Relaxed surfaces of Ta2S3 (P21/m)

Miller indices refer to the conventional cell with roughly a = 6.3 Å, b = 3.3 Å, c = 8.9 Å, beta = 103.0°. A slab's termination, or an adsorbate's site, needn't be the most stable one. Unless it was free, the lattice is the bulk crystal's, which may come from another functional.

A (10-1) slab (12 S and 8 Ta atoms), relaxed in RPBE:
20
Lattice="3.3176 0 0 0 9.7443 0 0 0 24.145" pbc="T T F"
S 0.829 0.621 7.513
S 2.488 7.206 7.521
S 2.488 3.631 7.962
Ta 0.829 5.425 8.309
Ta 0.829 8.498 9.076
Ta 2.488 1.313 9.215
Ta 2.488 4.402 10.375
S 0.829 6.237 10.587
S 2.488 9.177 10.735
S 0.829 2.481 10.931
S 2.488 4.461 13.214
S 0.829 7.509 13.41
S 2.488 0.704 13.558
Ta 0.829 2.539 13.77
Ta 0.829 5.628 14.93
Ta 2.488 8.188 15.069
Ta 2.488 1.516 15.836
S 0.829 3.31 16.183
S 2.488 6.32 16.632
S 0.829 9.479 16.624

A (10-1) slab with H added as an adsorbate (1 H, 24 S and 16 Ta atoms), relaxed in RPBE with the first 20 atoms held:
41
Lattice="6.6352 0 0 0 9.7443 0 0 0 24.145" pbc="T T F"
S 0.829 0.621 6.263
S 4.147 0.621 6.263
S 2.488 7.206 6.271
S 5.806 7.206 6.271
S 2.488 3.631 6.712
S 5.806 3.631 6.712
Ta 0.829 5.425 7.059
Ta 4.147 5.425 7.059
Ta 0.829 8.498 7.826
Ta 4.147 8.498 7.826
Ta 2.488 1.313 7.965
Ta 5.806 1.313 7.965
Ta 2.488 4.402 9.125
Ta 5.806 4.402 9.125
S 0.829 6.237 9.337
S 4.147 6.237 9.337
S 2.488 9.177 9.485
S 5.806 9.177 9.485
S 0.829 2.481 9.681
S 4.147 2.481 9.681
S 5.806 4.455 11.908
S 2.489 4.441 11.958
S 0.841 7.514 12.186
S 4.135 7.515 12.187
S 5.807 0.7 12.33
S 2.489 0.732 12.353
Ta 0.814 2.549 12.518
Ta 4.164 2.548 12.518
Ta 0.665 5.605 13.674
Ta 4.313 5.605 13.674
Ta 5.807 8.186 13.835
Ta 2.488 8.256 13.848
Ta 5.807 1.509 14.606
Ta 2.488 1.537 14.744
S 0.801 3.336 14.899
S 4.176 3.335 14.9
S 2.489 6.296 15.254
S 0.806 9.451 15.396
S 4.172 9.451 15.394
S 5.807 6.389 15.454
H 2.487 1.692 16.544

A (10-1) slab with H added as an adsorbate (1 H, 24 S and 16 Ta atoms), relaxed in RPBE with the first 20 atoms held:
41
Lattice="6.6352 0 0 0 9.7443 0 0 0 24.145" pbc="T T F"
S 0.829 0.621 6.263
S 4.147 0.621 6.263
S 2.488 7.206 6.271
S 5.806 7.206 6.271
S 2.488 3.631 6.712
S 5.806 3.631 6.712
Ta 0.829 5.425 7.059
Ta 4.147 5.425 7.059
Ta 0.829 8.498 7.826
Ta 4.147 8.498 7.826
Ta 2.488 1.313 7.965
Ta 5.806 1.313 7.965
Ta 2.488 4.402 9.125
Ta 5.806 4.402 9.125
S 0.829 6.237 9.337
S 4.147 6.237 9.337
S 2.488 9.177 9.485
S 5.806 9.177 9.485
S 0.829 2.481 9.681
S 4.147 2.481 9.681
S 5.81 4.466 11.944
S 2.493 4.456 11.994
S 0.829 7.505 12.145
S 4.158 7.507 12.146
S 2.493 0.709 12.313
S 5.811 0.701 12.304
Ta 0.831 2.545 12.528
Ta 4.155 2.545 12.527
Ta 0.66 5.643 13.721
Ta 4.324 5.643 13.72
Ta 2.493 8.179 13.816
Ta 5.812 8.173 13.842
Ta 2.493 1.523 14.593
Ta 5.81 1.503 14.587
S 0.814 3.306 14.952
S 4.171 3.306 14.951
S 2.492 6.266 15.283
S 0.846 9.478 15.377
S 4.14 9.478 15.377
S 5.809 6.392 15.536
H 2.493 6.247 16.672

A (10-1) slab (24 S and 16 Ta atoms), relaxed in RPBE with the first 20 atoms held:
40
Lattice="6.6352 0 0 0 9.7443 0 0 0 24.145" pbc="T T F"
S 0.829 0.621 6.263
S 4.147 0.621 6.263
S 2.488 7.206 6.271
S 5.806 7.206 6.271
S 2.488 3.631 6.712
S 5.806 3.631 6.712
Ta 0.829 5.425 7.059
Ta 4.147 5.425 7.059
Ta 0.829 8.498 7.826
Ta 4.147 8.498 7.826
Ta 2.488 1.313 7.965
Ta 5.806 1.313 7.965
Ta 2.488 4.402 9.125
Ta 5.806 4.402 9.125
S 0.829 6.237 9.337
S 4.147 6.237 9.337
S 2.488 9.177 9.485
S 5.806 9.177 9.485
S 0.829 2.481 9.681
S 4.147 2.481 9.681
S 5.806 4.457 11.925
S 2.488 4.453 11.967
S 0.828 7.509 12.171
S 4.148 7.509 12.171
S 2.488 0.719 12.316
S 5.806 0.698 12.306
Ta 0.818 2.544 12.515
Ta 4.158 2.544 12.516
Ta 0.668 5.618 13.683
Ta 4.309 5.619 13.683
Ta 2.489 8.216 13.821
Ta 5.805 8.186 13.842
Ta 2.488 1.531 14.593
Ta 5.806 1.517 14.583
S 0.813 3.315 14.928
S 4.163 3.316 14.929
S 2.489 6.286 15.274
S 0.838 9.485 15.376
S 4.139 9.484 15.375
S 5.807 6.383 15.473

A (10-1) slab with N added as an adsorbate (1 N, 24 S and 16 Ta atoms), relaxed in RPBE with the first 20 atoms held:
41
Lattice="6.6352 0 0 0 9.7443 0 0 0 24.145" pbc="T T F"
S 0.829 0.621 6.263
S 4.147 0.621 6.263
S 2.488 7.206 6.271
S 5.806 7.206 6.271
S 2.488 3.631 6.712
S 5.806 3.631 6.712
Ta 0.829 5.425 7.059
Ta 4.147 5.425 7.059
Ta 0.829 8.498 7.826
Ta 4.147 8.498 7.826
Ta 2.488 1.313 7.965
Ta 5.806 1.313 7.965
Ta 2.488 4.402 9.125
Ta 5.806 4.402 9.125
S 0.829 6.237 9.337
S 4.147 6.237 9.337
S 2.488 9.177 9.485
S 5.806 9.177 9.485
S 0.829 2.481 9.681
S 4.147 2.481 9.681
S 2.488 4.431 11.909
S 5.806 4.431 11.909
S 0.83 7.527 12.153
S 4.149 7.494 12.159
S 2.496 0.697 12.397
S 5.799 0.696 12.397
Ta 0.829 2.528 12.539
Ta 4.147 2.553 12.479
Ta 0.83 5.604 13.635
Ta 4.147 5.567 13.614
Ta 2.483 8.147 13.842
Ta 5.813 8.148 13.843
Ta 2.412 1.479 14.706
Ta 5.882 1.48 14.706
S 4.147 3.221 14.901
S 0.83 3.407 14.876
S 2.513 6.217 15.347
S 5.782 6.217 15.345
S 4.148 9.447 15.407
S 0.833 8.871 15.63
N 0.829 0.859 15.875

A (10-1) slab with N added as an adsorbate (1 N, 24 S and 16 Ta atoms), relaxed in RPBE with the first 20 atoms held:
41
Lattice="6.6352 0 0 0 9.7443 0 0 0 24.145" pbc="T T F"
S 0.829 0.621 6.263
S 4.147 0.621 6.263
S 2.488 7.206 6.271
S 5.806 7.206 6.271
S 2.488 3.631 6.712
S 5.806 3.631 6.712
Ta 0.829 5.425 7.059
Ta 4.147 5.425 7.059
Ta 0.829 8.498 7.826
Ta 4.147 8.498 7.826
Ta 2.488 1.313 7.965
Ta 5.806 1.313 7.965
Ta 2.488 4.402 9.125
Ta 5.806 4.402 9.125
S 0.829 6.237 9.337
S 4.147 6.237 9.337
S 2.488 9.177 9.485
S 5.806 9.177 9.485
S 0.829 2.481 9.681
S 4.147 2.481 9.681
S 2.488 4.423 11.929
S 5.806 4.497 12.065
S 0.85 7.472 12.149
S 4.127 7.472 12.149
S 2.488 0.704 12.297
S 5.806 0.686 12.289
Ta 0.825 2.52 12.552
Ta 4.152 2.52 12.552
Ta 0.913 5.636 13.764
Ta 4.063 5.636 13.764
Ta 2.488 8.226 13.809
Ta 5.806 8.225 13.774
Ta 5.806 1.393 14.592
Ta 2.488 1.494 14.596
N 2.488 5.1 14.912
S 0.748 3.167 15.009
S 4.228 3.167 15.009
S 5.806 6.331 15.314
S 0.837 9.426 15.377
S 4.139 9.426 15.377
S 2.488 6.68 15.647

A (10-1) slab (24 S and 16 Ta atoms), relaxed in RPBE with the first 20 atoms held:
40
Lattice="6.6352 0 0 0 9.7443 0 0 0 24.145" pbc="T T F"
S 0.829 0.621 6.263
S 4.147 0.621 6.263
S 2.488 7.206 6.271
S 5.806 7.206 6.271
S 2.488 3.631 6.712
S 5.806 3.631 6.712
Ta 0.829 5.425 7.059
Ta 4.147 5.425 7.059
Ta 0.829 8.498 7.826
Ta 4.147 8.498 7.826
Ta 2.488 1.313 7.965
Ta 5.806 1.313 7.965
Ta 2.488 4.402 9.125
Ta 5.806 4.402 9.125
S 0.829 6.237 9.337
S 4.147 6.237 9.337
S 2.488 9.177 9.485
S 5.806 9.177 9.485
S 0.829 2.481 9.681
S 4.147 2.481 9.681
S 2.488 4.458 11.971
S 5.806 4.459 11.97
S 0.829 7.508 12.157
S 4.147 7.507 12.157
S 2.489 0.705 12.308
S 5.805 0.705 12.307
Ta 0.829 2.538 12.529
Ta 4.147 2.539 12.528
Ta 0.827 5.622 13.681
Ta 4.149 5.621 13.681
Ta 2.488 8.188 13.821
Ta 5.806 8.187 13.821
Ta 2.491 1.512 14.591
Ta 5.803 1.511 14.591
S 0.829 3.303 14.944
S 4.147 3.308 14.945
S 2.488 6.317 15.385
S 5.806 6.318 15.388
S 0.83 9.465 15.37
S 4.147 9.467 15.375

A (10-1) slab with N added as an adsorbate (1 N, 24 S and 16 Ta atoms), relaxed in RPBE with the first 20 atoms held:
41
Lattice="6.6352 0 0 0 9.7443 0 0 0 24.145" pbc="T T F"
S 0.829 0.621 6.263
S 4.147 0.621 6.263
S 2.488 7.206 6.271
S 5.806 7.206 6.271
S 2.488 3.631 6.712
S 5.806 3.631 6.712
Ta 0.829 5.425 7.059
Ta 4.147 5.425 7.059
Ta 0.829 8.498 7.826
Ta 4.147 8.498 7.826
Ta 2.488 1.313 7.965
Ta 5.806 1.313 7.965
Ta 2.488 4.402 9.125
Ta 5.806 4.402 9.125
S 0.829 6.237 9.337
S 4.147 6.237 9.337
S 2.488 9.177 9.485
S 5.806 9.177 9.485
S 0.829 2.481 9.681
S 4.147 2.481 9.681
S 5.801 4.461 11.903
S 2.496 4.448 11.958
S 0.798 7.5 12.12
S 2.488 0.733 12.33
S 5.791 0.703 12.312
S 4.108 7.485 12.344
Ta 0.809 2.566 12.468
Ta 4.163 2.564 12.497
Ta 4.328 5.494 13.726
Ta 0.653 5.651 13.682
Ta 2.307 8.197 13.89
Ta 5.9 8.175 13.882
Ta 2.331 1.443 14.636
Ta 5.941 1.413 14.628
S 0.798 3.352 14.84
N 0.81 9.497 14.84
S 4.149 3.198 14.93
S 2.471 6.272 15.298
S 4.105 9.445 15.385
S 5.787 6.375 15.499
S 0.823 0.471 16.507

A (10-1) slab with N added as an adsorbate (1 N, 24 S and 16 Ta atoms), relaxed in RPBE with the first 20 atoms held:
41
Lattice="6.6352 0 0 0 9.7443 0 0 0 24.145" pbc="T T F"
S 0.829 0.621 6.263
S 4.147 0.621 6.263
S 2.488 7.206 6.271
S 5.806 7.206 6.271
S 2.488 3.631 6.712
S 5.806 3.631 6.712
Ta 0.829 5.425 7.059
Ta 4.147 5.425 7.059
Ta 0.829 8.498 7.826
Ta 4.147 8.498 7.826
Ta 2.488 1.313 7.965
Ta 5.806 1.313 7.965
Ta 2.488 4.402 9.125
Ta 5.806 4.402 9.125
S 0.829 6.237 9.337
S 4.147 6.237 9.337
S 2.488 9.177 9.485
S 5.806 9.177 9.485
S 0.829 2.481 9.681
S 4.147 2.481 9.681
S 5.79 4.545 11.941
S 2.472 4.403 11.954
S 4.126 7.534 12.13
S 5.805 0.663 12.252
Ta 0.665 2.569 12.449
Ta 4.293 2.563 12.408
S 0.854 7.518 12.424
S 2.468 0.877 12.553
Ta 0.675 5.498 13.736
Ta 4.259 5.677 13.683
Ta 5.619 8.255 13.927
Ta 2.695 8.269 13.97
Ta 5.699 1.394 14.565
N 4.194 9.503 14.75
S 4.169 3.3 14.765
S 0.848 3.133 14.87
Ta 2.785 1.307 15.238
S 2.481 6.287 15.351
S 0.812 9.43 15.433
S 5.819 6.362 15.473
S 3.163 1.371 17.407

A (10-1) slab (12 S and 8 Ta atoms), relaxed in r2SCAN:
20
Lattice="3.3261 0 0 0 9.6089 0 0 0 23.9325" pbc="T T F"
S 0.832 0.612 7.505
S 2.495 7.105 7.517
S 2.495 3.575 7.908
Ta 0.832 5.331 8.267
Ta 0.832 8.369 9.049
Ta 2.495 1.292 9.168
Ta 2.495 4.358 10.299
S 0.832 6.148 10.528
S 2.495 9.039 10.673
S 0.832 2.456 10.845
S 2.495 4.415 13.088
S 0.832 7.442 13.259
S 2.495 0.723 13.404
Ta 0.832 2.514 13.633
Ta 0.832 5.58 14.764
Ta 2.495 8.111 14.884
Ta 2.495 1.54 15.666
S 0.832 3.297 16.024
S 2.495 6.259 16.428
S 0.832 9.375 16.415

A (10-1) slab with H added as an adsorbate (1 H, 24 S and 16 Ta atoms), relaxed in r2SCAN with the first 20 atoms held:
41
Lattice="6.6522 0 0 0 9.6089 0 0 0 23.9325" pbc="T T F"
S 0.832 0.612 6.255
S 4.158 0.612 6.255
S 2.495 7.105 6.267
S 5.821 7.105 6.267
S 2.495 3.575 6.658
S 5.821 3.575 6.658
Ta 0.832 5.331 7.017
Ta 4.158 5.331 7.017
Ta 0.832 8.369 7.799
Ta 4.158 8.369 7.799
Ta 2.495 1.292 7.918
Ta 5.821 1.292 7.918
Ta 2.495 4.358 9.049
Ta 5.821 4.358 9.049
S 0.832 6.148 9.278
S 4.158 6.148 9.278
S 2.495 9.039 9.423
S 5.821 9.039 9.423
S 0.832 2.456 9.595
S 4.158 2.456 9.595
S 2.495 4.404 11.833
S 5.82 4.407 11.769
S 0.847 7.445 12.036
S 4.143 7.446 12.036
S 5.821 0.716 12.17
S 2.495 0.752 12.198
Ta 0.811 2.529 12.37
Ta 4.178 2.529 12.371
Ta 0.635 5.55 13.511
Ta 4.354 5.552 13.511
Ta 5.821 8.093 13.656
Ta 2.495 8.186 13.67
Ta 5.821 1.523 14.427
Ta 2.494 1.549 14.565
S 0.803 3.313 14.736
S 4.186 3.313 14.736
S 2.494 6.231 15.03
S 0.809 9.345 15.192
S 4.181 9.344 15.191
S 5.821 6.334 15.278
H 2.495 1.684 16.35

A (10-1) slab with H added as an adsorbate (1 H, 24 S and 16 Ta atoms), relaxed in r2SCAN with the first 20 atoms held:
41
Lattice="6.6522 0 0 0 9.6089 0 0 0 23.9325" pbc="T T F"
S 0.832 0.612 6.255
S 4.158 0.612 6.255
S 2.495 7.105 6.267
S 5.821 7.105 6.267
S 2.495 3.575 6.658
S 5.821 3.575 6.658
Ta 0.832 5.331 7.017
Ta 4.158 5.331 7.017
Ta 0.832 8.369 7.799
Ta 4.158 8.369 7.799
Ta 2.495 1.292 7.918
Ta 5.821 1.292 7.918
Ta 2.495 4.358 9.049
Ta 5.821 4.358 9.049
S 0.832 6.148 9.278
S 4.158 6.148 9.278
S 2.495 9.039 9.423
S 5.821 9.039 9.423
S 0.832 2.456 9.595
S 4.158 2.456 9.595
S 5.821 4.415 11.806
S 2.495 4.419 11.864
S 0.827 7.444 11.99
S 4.162 7.443 11.991
S 5.821 0.719 12.146
S 2.494 0.725 12.156
Ta 0.832 2.521 12.383
Ta 4.158 2.521 12.383
Ta 0.639 5.594 13.549
Ta 4.352 5.593 13.549
Ta 2.493 8.096 13.634
Ta 5.821 8.088 13.662
Ta 2.495 1.54 14.42
Ta 5.821 1.521 14.411
S 0.81 3.289 14.788
S 4.179 3.289 14.786
S 2.495 6.193 15.076
S 0.846 9.369 15.168
S 4.143 9.372 15.168
S 5.821 6.335 15.351
H 2.493 6.177 16.45

A (10-1) slab (24 S and 16 Ta atoms), relaxed in r2SCAN with the first 20 atoms held:
40
Lattice="6.6522 0 0 0 9.6089 0 0 0 23.9325" pbc="T T F"
S 0.832 0.612 6.255
S 4.158 0.612 6.255
S 2.495 7.105 6.267
S 5.821 7.105 6.267
S 2.495 3.575 6.658
S 5.821 3.575 6.658
Ta 0.832 5.331 7.017
Ta 4.158 5.331 7.017
Ta 0.832 8.369 7.799
Ta 4.158 8.369 7.799
Ta 2.495 1.292 7.918
Ta 5.821 1.292 7.918
Ta 2.495 4.358 9.049
Ta 5.821 4.358 9.049
S 0.832 6.148 9.278
S 4.158 6.148 9.278
S 2.495 9.039 9.423
S 5.821 9.039 9.423
S 0.832 2.456 9.595
S 4.158 2.456 9.595
S 2.494 4.417 11.845
S 5.821 4.409 11.794
S 0.832 7.448 12.025
S 4.157 7.449 12.024
S 2.495 0.745 12.163
S 5.821 0.723 12.155
Ta 0.822 2.524 12.382
Ta 4.167 2.524 12.382
Ta 0.636 5.571 13.521
Ta 4.353 5.572 13.521
Ta 2.495 8.161 13.642
Ta 5.82 8.106 13.667
Ta 5.821 1.548 14.415
Ta 2.494 1.563 14.423
S 0.814 3.309 14.774
S 4.175 3.309 14.774
S 2.495 6.235 15.046
S 0.84 9.391 15.17
S 4.149 9.391 15.17
S 5.821 6.341 15.3
